Relaxed structures from a DFT study of an adlayer of acac on Ir(111)

They can include metastable forms and reference structures, such as a clean host or a free molecule. Learned potentials proposed many of the starting structures, and made any amorphous part.

A slab (C15H21Ir96O6), relaxed in rev-vdW-DF2 with the first 64 atoms held:
138
Lattice="10.9144 0 0 -5.4572 9.4522 0 0 0 30" pbc="T T F"
Ir 1.364 0.788 6
Ir 4.093 0.788 6
Ir 6.822 0.788 6
Ir 9.55 0.788 6
Ir 0 3.151 6
Ir 2.729 3.151 6
Ir 5.457 3.151 6
Ir 8.186 3.151 6
Ir -1.364 5.514 6
Ir 1.364 5.514 6
Ir 4.093 5.514 6
Ir 6.822 5.514 6
Ir -2.729 7.877 6
Ir 0 7.877 6
Ir 2.729 7.877 6
Ir 5.457 7.877 6
Ir 0 0 8.228
Ir 2.729 0 8.228
Ir 5.457 0 8.228
Ir 8.186 0 8.228
Ir -1.364 2.363 8.228
Ir 1.364 2.363 8.228
Ir 4.093 2.363 8.228
Ir 6.822 2.363 8.228
Ir -2.729 4.726 8.228
Ir 0 4.726 8.228
Ir 2.729 4.726 8.228
Ir 5.457 4.726 8.228
Ir -4.093 7.089 8.228
Ir -1.364 7.089 8.228
Ir 1.364 7.089 8.228
Ir 4.093 7.089 8.228
Ir 0 1.575 10.456
Ir 2.729 1.575 10.456
Ir 5.457 1.575 10.456
Ir 8.186 1.575 10.456
Ir -1.364 3.938 10.456
Ir 1.364 3.938 10.456
Ir 4.093 3.938 10.456
Ir 6.822 3.938 10.456
Ir -2.729 6.301 10.456
Ir 0 6.301 10.456
Ir 2.729 6.301 10.456
Ir 5.457 6.301 10.456
Ir -4.093 8.665 10.456
Ir -1.364 8.665 10.456
Ir 1.364 8.665 10.456
Ir 4.093 8.665 10.456
Ir 1.364 0.788 12.684
Ir 4.093 0.788 12.684
Ir 6.822 0.788 12.684
Ir 9.55 0.788 12.684
Ir 0 3.151 12.684
Ir 2.729 3.151 12.684
Ir 5.457 3.151 12.684
Ir 8.186 3.151 12.684
Ir -1.364 5.514 12.684
Ir 1.364 5.514 12.684
Ir 4.093 5.514 12.684
Ir 6.822 5.514 12.684
Ir -2.729 7.877 12.684
Ir 0 7.877 12.684
Ir 2.729 7.877 12.684
Ir 5.457 7.877 12.684
Ir 5.458 0.005 14.883
Ir 8.199 0.006 14.917
Ir 1.359 2.343 14.893
Ir 9.546 2.349 14.904
Ir 4.103 2.37 14.893
Ir 6.833 2.382 14.927
Ir 0.001 4.722 14.875
Ir 2.744 4.729 14.885
Ir 5.453 4.728 14.913
Ir 8.168 4.73 14.92
Ir -1.367 7.098 14.9
Ir 1.393 7.087 14.899
Ir 4.104 7.083 14.947
Ir 6.822 7.076 14.948
Ir -2.725 9.438 14.914
Ir 5.463 9.438 14.942
Ir 5.455 1.566 17.049
Ir 1.35 3.93 17.034
Ir -1.325 3.963 17.042
Ir 0.039 6.279 17.034
Ir 1.338 8.664 17.044
Ir 0.044 1.583 17.107
Ir 2.746 1.597 17.055
Ir 8.187 1.563 17.145
Ir 4.054 3.914 17.131
Ir 6.859 3.931 17.131
Ir -2.684 6.3 17.115
Ir 2.711 6.315 17.125
Ir -4.089 8.647 17.119
Ir 4.106 8.646 17.128
Ir -1.334 8.686 17.142
Ir 5.477 6.244 17.202
O 6.629 4.357 19.095
O -0.16 1.849 19.244
C 4.271 4.378 19.182
C 5.575 5.25 19.155
O 2.58 6.078 19.243
O 3.833 8.705 19.242
O -3.935 8.895 19.233
C 8.364 1.482 19.288
O -2.252 6.378 19.255
C -1.531 8.686 19.283
C 9.599 2.251 19.584
C -2.819 9.325 19.643
C -1.511 7.277 19.728
H -0.703 9.239 19.744
C 8.522 0.095 19.768
H 7.5 1.976 19.754
H 4.507 3.466 19.754
C 3.14 5.077 19.776
H -2.295 4.048 20.24
C 5.716 6.184 20.346
H 6.659 6.733 20.29
H -0.5 4.018 20.447
H 0.424 6.749 20.391
H 4.895 6.912 20.377
C -1.423 3.428 20.503
H 3.508 1.591 20.598
C 2.637 0.93 20.71
H 1.703 1.503 20.657
C -0.574 6.91 20.842
H 1.95 3.776 20.952
C 2.373 9.161 21.044
H 1.312 9.448 20.991
C 2.613 4.644 21.114
H 2.466 8.083 21.223
H 5.715 5.58 21.276
H -0.894 5.982 21.326
H -1.566 3.065 21.539
H 2.025 5.443 21.583
H -0.486 7.719 21.582
H 2.712 0.442 21.7
H 3.425 4.322 21.78
H 8.27 0.267 21.889

A slab (C15H21Ir96O6), relaxed in rev-vdW-DF2 with the first 64 atoms held:
138
Lattice="10.9144 0 0 -5.4572 9.4522 0 0 0 30" pbc="T T F"
Ir 1.364 0.788 6
Ir 4.093 0.788 6
Ir 6.822 0.788 6
Ir 9.55 0.788 6
Ir 0 3.151 6
Ir 2.729 3.151 6
Ir 5.457 3.151 6
Ir 8.186 3.151 6
Ir -1.364 5.514 6
Ir 1.364 5.514 6
Ir 4.093 5.514 6
Ir 6.822 5.514 6
Ir -2.729 7.877 6
Ir 0 7.877 6
Ir 2.729 7.877 6
Ir 5.457 7.877 6
Ir 0 0 8.228
Ir 2.729 0 8.228
Ir 5.457 0 8.228
Ir 8.186 0 8.228
Ir -1.364 2.363 8.228
Ir 1.364 2.363 8.228
Ir 4.093 2.363 8.228
Ir 6.822 2.363 8.228
Ir -2.729 4.726 8.228
Ir 0 4.726 8.228
Ir 2.729 4.726 8.228
Ir 5.457 4.726 8.228
Ir -4.093 7.089 8.228
Ir -1.364 7.089 8.228
Ir 1.364 7.089 8.228
Ir 4.093 7.089 8.228
Ir 0 1.575 10.456
Ir 2.729 1.575 10.456
Ir 5.457 1.575 10.456
Ir 8.186 1.575 10.456
Ir -1.364 3.938 10.456
Ir 1.364 3.938 10.456
Ir 4.093 3.938 10.456
Ir 6.822 3.938 10.456
Ir -2.729 6.301 10.456
Ir 0 6.301 10.456
Ir 2.729 6.301 10.456
Ir 5.457 6.301 10.456
Ir -4.093 8.665 10.456
Ir -1.364 8.665 10.456
Ir 1.364 8.665 10.456
Ir 4.093 8.665 10.456
Ir 1.364 0.788 12.684
Ir 4.093 0.788 12.684
Ir 6.822 0.788 12.684
Ir 9.55 0.788 12.684
Ir 0 3.151 12.684
Ir 2.729 3.151 12.684
Ir 5.457 3.151 12.684
Ir 8.186 3.151 12.684
Ir -1.364 5.514 12.684
Ir 1.364 5.514 12.684
Ir 4.093 5.514 12.684
Ir 6.822 5.514 12.684
Ir -2.729 7.877 12.684
Ir 0 7.877 12.684
Ir 2.729 7.877 12.684
Ir 5.457 7.877 12.684
Ir 8.195 0.012 14.912
Ir 1.363 2.342 14.888
Ir 4.108 2.367 14.89
Ir 6.833 2.383 14.925
Ir 9.544 2.351 14.899
Ir 0.001 4.724 14.872
Ir 2.748 4.732 14.881
Ir 5.455 4.73 14.911
Ir 8.168 4.74 14.926
Ir -4.084 7.078 14.95
Ir -1.367 7.102 14.894
Ir 1.398 7.092 14.898
Ir 4.109 7.089 14.946
Ir -2.727 9.433 14.915
Ir -0.017 9.443 14.907
Ir 5.458 9.441 14.94
Ir 2.748 1.593 17.044
Ir 1.356 3.93 17.026
Ir -1.324 3.96 17.037
Ir 0.049 6.267 17.019
Ir 1.35 8.668 17.041
Ir 0.043 1.6 17.105
Ir 5.456 1.567 17.05
Ir 8.19 1.57 17.148
Ir 4.06 3.911 17.121
Ir 6.861 3.931 17.126
Ir -2.691 6.311 17.114
Ir 2.725 6.316 17.124
Ir -4.104 8.663 17.119
Ir 4.097 8.655 17.13
Ir 5.48 6.243 17.198
Ir -1.325 8.678 17.322
O 6.643 4.348 19.09
O -2.359 6.653 19.138
C 4.293 4.351 19.178
C 5.582 5.23 19.159
O 2.627 6.066 19.234
C -1.419 7.602 19.242
O 3.836 8.738 19.239
O -4.145 8.902 19.211
C 8.397 1.534 19.284
O -0.137 1.943 19.25
C -1.772 9.044 19.371
C -1.301 2.352 19.562
H 0.193 6.207 19.593
H 4.524 3.428 19.736
C 3.134 5.022 19.738
C 8.615 0.167 19.815
H 7.526 2.011 19.756
C -3.124 9.31 19.821
H 4.451 0.185 19.884
H 0.619 7.899 19.938
C -0.188 7.159 19.998
H -2.302 4.171 20.141
H 6.706 6.638 20.327
C -1.442 3.554 20.449
H -0.521 4.148 20.431
C 5.725 6.154 20.356
H 4.94 6.922 20.364
H 1.937 3.581 20.718
C 2.498 4.494 20.991
H -0.473 6.994 21.056
C 2.13 0.465 21.179
C 2.648 9.306 21.194
H 7.057 0.175 21.295
H 1.101 0.831 21.276
H 2.844 1.285 21.347
H 5.659 5.546 21.281
H 1.795 5.223 21.413
H 2.741 8.235 21.409
H -1.637 3.213 21.485
H 3.257 4.211 21.735
H 8.687 0.43 21.936
H -3.137 9.15 21.95

A slab (C15H21Ir96O6), relaxed in rev-vdW-DF2 with the first 64 atoms held:
138
Lattice="10.9144 0 0 -5.4572 9.4522 0 0 0 30" pbc="T T F"
Ir 1.364 0.788 6
Ir 4.093 0.788 6
Ir 6.822 0.788 6
Ir 9.55 0.788 6
Ir 0 3.151 6
Ir 2.729 3.151 6
Ir 5.457 3.151 6
Ir 8.186 3.151 6
Ir -1.364 5.514 6
Ir 1.364 5.514 6
Ir 4.093 5.514 6
Ir 6.822 5.514 6
Ir -2.729 7.877 6
Ir 0 7.877 6
Ir 2.729 7.877 6
Ir 5.457 7.877 6
Ir 0 0 8.228
Ir 2.729 0 8.228
Ir 5.457 0 8.228
Ir 8.186 0 8.228
Ir -1.364 2.363 8.228
Ir 1.364 2.363 8.228
Ir 4.093 2.363 8.228
Ir 6.822 2.363 8.228
Ir -2.729 4.726 8.228
Ir 0 4.726 8.228
Ir 2.729 4.726 8.228
Ir 5.457 4.726 8.228
Ir -4.093 7.089 8.228
Ir -1.364 7.089 8.228
Ir 1.364 7.089 8.228
Ir 4.093 7.089 8.228
Ir 0 1.575 10.456
Ir 2.729 1.575 10.456
Ir 5.457 1.575 10.456
Ir 8.186 1.575 10.456
Ir -1.364 3.938 10.456
Ir 1.364 3.938 10.456
Ir 4.093 3.938 10.456
Ir 6.822 3.938 10.456
Ir -2.729 6.301 10.456
Ir 0 6.301 10.456
Ir 2.729 6.301 10.456
Ir 5.457 6.301 10.456
Ir -4.093 8.665 10.456
Ir -1.364 8.665 10.456
Ir 1.364 8.665 10.456
Ir 4.093 8.665 10.456
Ir 1.364 0.788 12.684
Ir 4.093 0.788 12.684
Ir 6.822 0.788 12.684
Ir 9.55 0.788 12.684
Ir 0 3.151 12.684
Ir 2.729 3.151 12.684
Ir 5.457 3.151 12.684
Ir 8.186 3.151 12.684
Ir -1.364 5.514 12.684
Ir 1.364 5.514 12.684
Ir 4.093 5.514 12.684
Ir 6.822 5.514 12.684
Ir -2.729 7.877 12.684
Ir 0 7.877 12.684
Ir 2.729 7.877 12.684
Ir 5.457 7.877 12.684
Ir 8.195 0.012 14.912
Ir 1.363 2.342 14.888
Ir 4.108 2.367 14.89
Ir 6.833 2.383 14.925
Ir 9.544 2.351 14.899
Ir 0.001 4.724 14.872
Ir 2.748 4.732 14.881
Ir 5.455 4.73 14.911
Ir 8.168 4.74 14.926
Ir -4.084 7.078 14.95
Ir -1.367 7.103 14.894
Ir 1.398 7.092 14.898
Ir 4.109 7.089 14.946
Ir -2.727 9.433 14.915
Ir -0.017 9.443 14.907
Ir 5.458 9.441 14.94
Ir 2.748 1.593 17.044
Ir 1.356 3.931 17.026
Ir -1.324 3.961 17.037
Ir 0.049 6.267 17.019
Ir 1.35 8.668 17.041
Ir 0.043 1.6 17.105
Ir 5.456 1.568 17.05
Ir 8.19 1.57 17.149
Ir 4.06 3.911 17.121
Ir 6.861 3.931 17.126
Ir -2.69 6.311 17.114
Ir 2.725 6.316 17.124
Ir -4.104 8.663 17.119
Ir 4.097 8.655 17.13
Ir 5.48 6.243 17.198
Ir -1.325 8.678 17.322
O 6.644 4.348 19.09
O -2.357 6.653 19.138
C 4.293 4.351 19.178
C 5.582 5.23 19.159
O 2.628 6.068 19.234
C -1.418 7.603 19.242
O 3.836 8.738 19.239
O -4.147 8.9 19.21
C 8.398 1.536 19.284
O -0.136 1.944 19.25
C -1.774 9.045 19.371
C -1.301 2.353 19.562
H 0.197 6.213 19.595
H 4.524 3.429 19.737
C 3.135 5.024 19.738
C 8.617 0.169 19.816
H 7.527 2.012 19.756
C -3.127 9.307 19.822
H 4.447 0.188 19.884
H 0.618 7.906 19.942
C -0.187 7.163 19.999
H -2.302 4.173 20.14
H 6.708 6.638 20.327
C -1.441 3.557 20.447
H -0.521 4.151 20.428
C 5.726 6.154 20.356
H 4.942 6.923 20.363
H 1.932 3.587 20.717
C 2.498 4.496 20.991
H -0.474 6.997 21.057
C 2.128 0.459 21.182
C 2.655 9.31 21.197
H 7.064 0.178 21.301
H 1.088 0.786 21.296
H 2.811 1.309 21.33
H 5.66 5.547 21.281
H 1.799 5.228 21.415
H 2.749 8.239 21.413
H -1.635 3.216 21.484
H 3.256 4.209 21.734
H 8.695 0.435 21.936
H -3.091 9.159 21.954

A slab (C15H21Ir96O6), relaxed in rev-vdW-DF2 with the first 64 atoms held:
138
Lattice="10.9144 0 0 -5.4572 9.4522 0 0 0 30" pbc="T T F"
Ir 1.364 0.788 6
Ir 4.093 0.788 6
Ir 6.822 0.788 6
Ir 9.55 0.788 6
Ir 0 3.151 6
Ir 2.729 3.151 6
Ir 5.457 3.151 6
Ir 8.186 3.151 6
Ir -1.364 5.514 6
Ir 1.364 5.514 6
Ir 4.093 5.514 6
Ir 6.822 5.514 6
Ir -2.729 7.877 6
Ir 0 7.877 6
Ir 2.729 7.877 6
Ir 5.457 7.877 6
Ir 0 0 8.228
Ir 2.729 0 8.228
Ir 5.457 0 8.228
Ir 8.186 0 8.228
Ir -1.364 2.363 8.228
Ir 1.364 2.363 8.228
Ir 4.093 2.363 8.228
Ir 6.822 2.363 8.228
Ir -2.729 4.726 8.228
Ir 0 4.726 8.228
Ir 2.729 4.726 8.228
Ir 5.457 4.726 8.228
Ir -4.093 7.089 8.228
Ir -1.364 7.089 8.228
Ir 1.364 7.089 8.228
Ir 4.093 7.089 8.228
Ir 0 1.575 10.456
Ir 2.729 1.575 10.456
Ir 5.457 1.575 10.456
Ir 8.186 1.575 10.456
Ir -1.364 3.938 10.456
Ir 1.364 3.938 10.456
Ir 4.093 3.938 10.456
Ir 6.822 3.938 10.456
Ir -2.729 6.301 10.456
Ir 0 6.301 10.456
Ir 2.729 6.301 10.456
Ir 5.457 6.301 10.456
Ir -4.093 8.665 10.456
Ir -1.364 8.665 10.456
Ir 1.364 8.665 10.456
Ir 4.093 8.665 10.456
Ir 1.364 0.788 12.684
Ir 4.093 0.788 12.684
Ir 6.822 0.788 12.684
Ir 9.55 0.788 12.684
Ir 0 3.151 12.684
Ir 2.729 3.151 12.684
Ir 5.457 3.151 12.684
Ir 8.186 3.151 12.684
Ir -1.364 5.514 12.684
Ir 1.364 5.514 12.684
Ir 4.093 5.514 12.684
Ir 6.822 5.514 12.684
Ir -2.729 7.877 12.684
Ir 0 7.877 12.684
Ir 2.729 7.877 12.684
Ir 5.457 7.877 12.684
Ir 0.006 0.014 14.89
Ir 2.734 0.003 14.874
Ir 8.183 0.014 14.926
Ir 6.824 2.341 14.926
Ir -1.349 2.365 14.897
Ir 1.369 2.379 14.907
Ir 4.105 2.375 14.918
Ir -2.716 4.713 14.886
Ir 0.008 4.737 14.946
Ir 5.462 4.725 14.912
Ir -1.359 7.083 14.904
Ir 1.375 7.099 14.947
Ir 4.1 7.086 14.906
Ir 6.816 7.081 14.895
Ir -0.002 9.45 14.899
Ir 2.732 4.731 14.951
Ir 2.739 1.553 17.043
Ir 6.835 3.935 17.043
Ir 8.191 1.592 17.103
Ir 1.37 3.946 17.116
Ir 4.13 3.897 17.133
Ir -2.75 6.274 17.055
Ir -0.033 6.314 17.134
Ir 2.731 6.302 17.101
Ir -4.085 8.655 17.053
Ir -1.415 8.653 17.091
Ir 1.432 8.678 17.089
Ir 4.142 8.684 17.052
Ir 5.441 1.506 17.221
Ir 0.058 1.554 17.152
Ir -1.385 3.935 17.178
Ir 5.479 6.305 17.167
C 5.585 0.387 19.149
O 8.357 2.123 19.055
C -1.486 2.99 19.117
C -1.079 8.858 19.14
O 1.28 9.089 19.055
C -0.205 2.101 19.195
O 1.486 3.793 19.208
O -0.171 6.602 19.244
O 2.845 6.587 19.195
O 4.334 4.003 19.265
C 5.225 6.253 19.287
C 3.984 7.051 19.533
H -1.935 9.318 19.659
H -0.453 1.21 19.79
C 0.942 2.795 19.76
H 6.077 6.724 19.798
C -0.707 7.584 19.807
C 4.961 4.907 19.858
H -2.564 4.59 20.069
H 6.428 2.073 20.186
H 3.27 8.976 20.172
C 5.618 1.346 20.322
C -1.672 3.974 20.26
H 4.657 1.866 20.413
H -0.807 4.642 20.353
C 4.018 8.225 20.47
H 5.025 8.66 20.522
H 1.894 1.342 20.986
C 1.498 2.368 21.086
H -1.817 3.414 21.206
H 5.822 0.78 21.254
H 6.472 4.572 21.325
C 5.374 4.671 21.284
C -0.983 7.452 21.279
H 2.307 3.039 21.4
H -2.073 7.333 21.417
H 3.744 7.861 21.48
H 4.924 3.756 21.683
H -0.471 6.58 21.701
H 0.703 2.334 21.848
H -0.69 8.367 21.812
H 5.103 5.536 21.91

A slab (C20H28Ir96O8), relaxed in rev-vdW-DF2 with the first 64 atoms held:
152
Lattice="10.9144 0 0 -5.4572 9.4522 0 0 0 30" pbc="T T F"
Ir 1.364 0.788 6
Ir 4.093 0.788 6
Ir 6.822 0.788 6
Ir 9.55 0.788 6
Ir 0 3.151 6
Ir 2.729 3.151 6
Ir 5.457 3.151 6
Ir 8.186 3.151 6
Ir -1.364 5.514 6
Ir 1.364 5.514 6
Ir 4.093 5.514 6
Ir 6.822 5.514 6
Ir -2.729 7.877 6
Ir 0 7.877 6
Ir 2.729 7.877 6
Ir 5.457 7.877 6
Ir 0 0 8.228
Ir 2.729 0 8.228
Ir 5.457 0 8.228
Ir 8.186 0 8.228
Ir -1.364 2.363 8.228
Ir 1.364 2.363 8.228
Ir 4.093 2.363 8.228
Ir 6.822 2.363 8.228
Ir -2.729 4.726 8.228
Ir 0 4.726 8.228
Ir 2.729 4.726 8.228
Ir 5.457 4.726 8.228
Ir -4.093 7.089 8.228
Ir -1.364 7.089 8.228
Ir 1.364 7.089 8.228
Ir 4.093 7.089 8.228
Ir 0 1.575 10.456
Ir 2.729 1.575 10.456
Ir 5.457 1.575 10.456
Ir 8.186 1.575 10.456
Ir -1.364 3.938 10.456
Ir 1.364 3.938 10.456
Ir 4.093 3.938 10.456
Ir 6.822 3.938 10.456
Ir -2.729 6.301 10.456
Ir 0 6.301 10.456
Ir 2.729 6.301 10.456
Ir 5.457 6.301 10.456
Ir -4.093 8.665 10.456
Ir -1.364 8.665 10.456
Ir 1.364 8.665 10.456
Ir 4.093 8.665 10.456
Ir 1.364 0.788 12.684
Ir 4.093 0.788 12.684
Ir 6.822 0.788 12.684
Ir 9.55 0.788 12.684
Ir 0 3.151 12.684
Ir 2.729 3.151 12.684
Ir 5.457 3.151 12.684
Ir 8.186 3.151 12.684
Ir -1.364 5.514 12.684
Ir 1.364 5.514 12.684
Ir 4.093 5.514 12.684
Ir 6.822 5.514 12.684
Ir -2.729 7.877 12.684
Ir 0 7.877 12.684
Ir 2.729 7.877 12.684
Ir 5.457 7.877 12.684
Ir 0.002 0.01 14.945
Ir -1.363 2.362 14.918
Ir 1.368 2.359 14.887
Ir 4.105 2.354 14.906
Ir 6.817 2.352 14.938
Ir 0.004 4.726 14.928
Ir 2.733 4.709 14.912
Ir 5.457 4.721 14.931
Ir 8.182 4.727 14.895
Ir -4.093 7.108 14.902
Ir -1.341 7.101 14.915
Ir 1.373 7.087 14.879
Ir 4.104 7.092 14.901
Ir -2.716 9.447 14.935
Ir 0.012 9.444 14.898
Ir 2.741 9.447 14.935
Ir -2.723 6.344 17.037
Ir 2.716 6.284 17.04
Ir -0.022 1.606 17.073
Ir 2.727 1.598 17.088
Ir 5.432 1.572 17.08
Ir 8.196 1.55 17.093
Ir 6.841 3.93 17.148
Ir -1.383 3.967 17.082
Ir 4.078 3.96 17.099
Ir 0.006 6.295 17.105
Ir 5.481 6.289 17.084
Ir 1.393 8.614 17.117
Ir -4.061 8.657 17.12
Ir 1.345 3.928 17.192
Ir 4.109 8.622 17.183
Ir -1.332 8.683 17.214
O 0.108 2.049 19.037
O 5.206 1.2 19.086
C 2.472 2.099 19.115
C 1.161 2.943 19.133
C -0.519 9.289 19.139
O 8.122 1.579 19.19
O 4.088 3.832 19.21
O -1.619 4.36 19.162
O 5.335 6.249 19.164
O 0.178 6.327 19.213
C 0.894 8.584 19.159
O -4.22 8.828 19.246
C 6.995 3.715 19.264
C 4.321 8.437 19.303
C 8.148 4.568 19.642
H 2.245 1.182 19.661
H 1.566 9.228 19.74
C 7.427 2.405 19.825
C 3.524 2.859 19.777
H 6.09 4.072 19.767
C 4.571 7.041 19.782
C 0.718 7.296 19.805
C 5.596 9.02 19.829
H 3.481 8.88 19.852
H 0.071 4.38 20.319
H -3.366 6.498 20.313
H -1.583 7.845 20.331
C -1.374 8.918 20.341
H -2.337 9.421 20.338
C 0.992 3.801 20.374
H 1.84 4.49 20.48
C -2.904 5.589 20.735
H 3.569 5.678 21.077
H -1.913 5.843 21.131
C 0.141 0.176 21.205
C 3.802 2.681 21.248
C 4.179 6.589 21.16
H 10.257 0.928 21.265
C 7.318 2.174 21.311
H 0.951 3.146 21.266
C 0.95 7.131 21.288
H -0.847 9.172 21.281
H 1.106 0.649 21.422
H 4.52 1.862 21.372
H 7.118 1.114 21.523
H 7.357 5.226 21.543
H 1.5 6.209 21.503
H 4.234 3.599 21.67
H 5.091 6.311 21.717
H 3.632 7.352 21.722
H 1.477 7.993 21.715
H 2.891 2.413 21.798
H 8.29 2.432 21.77
H 6.544 2.798 21.77
H -0.025 7.042 21.792
H 5.404 8.855 21.969

A slab (C20H28Ir96O8), relaxed in rev-vdW-DF2 with the first 64 atoms held:
152
Lattice="10.9144 0 0 -5.4572 9.4522 0 0 0 30" pbc="T T F"
Ir 1.364 0.788 6
Ir 4.093 0.788 6
Ir 6.822 0.788 6
Ir 9.55 0.788 6
Ir 0 3.151 6
Ir 2.729 3.151 6
Ir 5.457 3.151 6
Ir 8.186 3.151 6
Ir -1.364 5.514 6
Ir 1.364 5.514 6
Ir 4.093 5.514 6
Ir 6.822 5.514 6
Ir -2.729 7.877 6
Ir 0 7.877 6
Ir 2.729 7.877 6
Ir 5.457 7.877 6
Ir 0 0 8.228
Ir 2.729 0 8.228
Ir 5.457 0 8.228
Ir 8.186 0 8.228
Ir -1.364 2.363 8.228
Ir 1.364 2.363 8.228
Ir 4.093 2.363 8.228
Ir 6.822 2.363 8.228
Ir -2.729 4.726 8.228
Ir 0 4.726 8.228
Ir 2.729 4.726 8.228
Ir 5.457 4.726 8.228
Ir -4.093 7.089 8.228
Ir -1.364 7.089 8.228
Ir 1.364 7.089 8.228
Ir 4.093 7.089 8.228
Ir 0 1.575 10.456
Ir 2.729 1.575 10.456
Ir 5.457 1.575 10.456
Ir 8.186 1.575 10.456
Ir -1.364 3.938 10.456
Ir 1.364 3.938 10.456
Ir 4.093 3.938 10.456
Ir 6.822 3.938 10.456
Ir -2.729 6.301 10.456
Ir 0 6.301 10.456
Ir 2.729 6.301 10.456
Ir 5.457 6.301 10.456
Ir -4.093 8.665 10.456
Ir -1.364 8.665 10.456
Ir 1.364 8.665 10.456
Ir 4.093 8.665 10.456
Ir 1.364 0.788 12.684
Ir 4.093 0.788 12.684
Ir 6.822 0.788 12.684
Ir 9.55 0.788 12.684
Ir 0 3.151 12.684
Ir 2.729 3.151 12.684
Ir 5.457 3.151 12.684
Ir 8.186 3.151 12.684
Ir -1.364 5.514 12.684
Ir 1.364 5.514 12.684
Ir 4.093 5.514 12.684
Ir 6.822 5.514 12.684
Ir -2.729 7.877 12.684
Ir 0 7.877 12.684
Ir 2.729 7.877 12.684
Ir 5.457 7.877 12.684
Ir 2.736 0.009 14.911
Ir 5.441 0.005 14.925
Ir 8.193 0.009 14.911
Ir 10.898 0.005 14.925
Ir -1.36 2.354 14.944
Ir 1.366 2.361 14.892
Ir 4.097 2.354 14.944
Ir 6.824 2.361 14.892
Ir -2.721 4.735 14.911
Ir -0.016 4.731 14.925
Ir 2.736 4.735 14.911
Ir 5.441 4.731 14.925
Ir -4.091 7.087 14.892
Ir -1.36 7.08 14.944
Ir 1.366 7.087 14.892
Ir 4.097 7.08 14.944
Ir 1.358 3.926 17.039
Ir 6.815 3.926 17.038
Ir -4.099 8.652 17.039
Ir 1.358 8.652 17.039
Ir 2.774 1.528 17.11
Ir 8.231 1.528 17.11
Ir -1.369 3.925 17.109
Ir 4.088 3.925 17.109
Ir -2.683 6.254 17.11
Ir 2.774 6.254 17.11
Ir -1.369 8.651 17.109
Ir 4.088 8.651 17.109
Ir 0.073 1.59 17.211
Ir 5.53 1.59 17.211
Ir 0.073 6.316 17.211
Ir 5.53 6.316 17.211
O 2.294 1.418 19.126
O 7.751 1.419 19.126
C 1.346 3.574 19.072
C 6.803 3.575 19.071
O -3.164 6.144 19.126
O 2.294 6.145 19.126
C -4.111 8.3 19.071
C 1.346 8.3 19.071
C 1.067 2.066 19.167
C 6.525 2.068 19.167
O -1.702 3.939 19.204
O 3.755 3.938 19.203
C 1.068 6.793 19.167
C 6.524 6.792 19.166
O -1.702 8.663 19.203
O 3.755 8.665 19.204
H 0.51 4.104 19.526
H 5.966 4.105 19.524
H -4.947 8.831 19.525
H 0.51 8.831 19.525
C 2.618 3.961 19.747
C 8.074 3.964 19.746
C -2.839 8.687 19.746
C 2.617 8.689 19.746
H -0.163 0.682 20.364
H 5.295 0.684 20.365
C 0.2 1.714 20.369
C 5.659 1.716 20.37
H -0.679 2.366 20.371
H 4.781 2.369 20.374
H -0.164 5.41 20.364
H 5.293 5.409 20.364
C 0.202 6.441 20.37
C 5.658 6.441 20.369
H -0.675 7.096 20.376
H 4.78 7.094 20.374
C 2.627 4.108 21.245
C 8.082 4.115 21.244
C -2.83 8.835 21.245
C 2.625 8.839 21.245
H 0.773 1.885 21.301
H 6.235 1.885 21.3
H 0.779 6.607 21.301
H 6.233 6.609 21.3
H 3.392 0.108 21.553
H 8.843 0.117 21.552
H 1.645 4.402 21.632
H 7.098 4.399 21.631
H -2.075 4.849 21.551
H 3.391 4.834 21.554
H -3.811 9.13 21.632
H 1.642 9.128 21.631
H 2.891 3.125 21.674
H 8.356 3.135 21.675
H -2.567 7.852 21.675
H 2.894 7.858 21.676
